Relaxed structures from a DFT study of the aqueous oxidation of the Si-Si bond of Si(SiH3)(OH)2-SiH3 (a cluster model of silicon) by H2SO5; 3 further explicit waters, its parts already together, one-step oxidation

They can include metastable forms and fragments. Learned potentials proposed many of the starting structures.

The reactants' complex (16 H, 10 O, 1 S and 3 Si atoms, singlet), relaxed in B3LYP-D4 in a continuum of water:
30
pbc="F F F"
O 0.447 1.284 0.77
Si -0.679 1.246 -0.469
O -1.243 -0.319 -0.626
Si -2.541 2.53 0.18
Si 0.437 1.954 -2.415
O 2.799 0.081 0.427
O 2.327 -0.88 -0.534
S 2.375 -2.412 0.094
O 3.758 -2.707 0.384
O 1.799 -3.124 -1.034
O 1.534 -2.391 1.291
O -0.339 -1.968 -2.443
O -0.699 0.306 3.109
O -0.969 -1.74 1.511
H 0.118 1.054 1.672
H -0.885 -0.917 -1.358
H -2.153 3.948 0.397
H -3.598 2.479 -0.864
H -3.099 1.989 1.45
H 0.88 3.362 -2.242
H 1.619 1.101 -2.698
H -0.499 1.884 -3.567
H -1.507 0.753 3.412
H 1.946 0.567 0.628
H 0.005 -1.543 -3.245
H 0.437 -2.402 -2.028
H -0.935 -1.036 2.24
H -0.151 0.184 3.902
H -1.167 -1.22 0.65
H -0.014 -2.062 1.406

The products' complex (16 H, 10 O, 1 S and 3 Si atoms, singlet), relaxed in B3LYP-D4 in a continuum of water:
30
pbc="F F F"
O -0.241 -1.129 -0.056
Si 0.962 -1.072 1.062
O 1.795 0.326 0.706
Si 2.362 -2.944 1.033
Si -0.736 -0.108 3.555
O 0.233 -0.944 2.508
O -1.793 2.164 -0.077
S -2.78 1.211 -0.615
O -4.147 1.636 -0.406
O -2.651 -0.109 0.265
O -2.469 0.831 -1.995
O -0.22 -0.609 -2.657
O 0.732 2.32 -0.615
O 1.244 1.649 -2.993
H -1.738 -0.522 0.164
H 0.924 2.097 -1.618
H 1.59 -4.15 1.425
H 2.911 -3.136 -0.333
H 3.485 -2.751 1.987
H -2.064 -0.76 3.605
H -0.105 -0.145 4.893
H -0.878 1.295 3.099
H 1.167 1.588 -0.075
H 2.606 0.548 1.191
H -1.093 -0.16 -2.555
H -0.077 -1.055 -1.037
H -0.349 -1.315 -3.309
H -0.267 2.247 -0.451
H 0.764 0.783 -3.037
H 0.83 2.214 -3.665
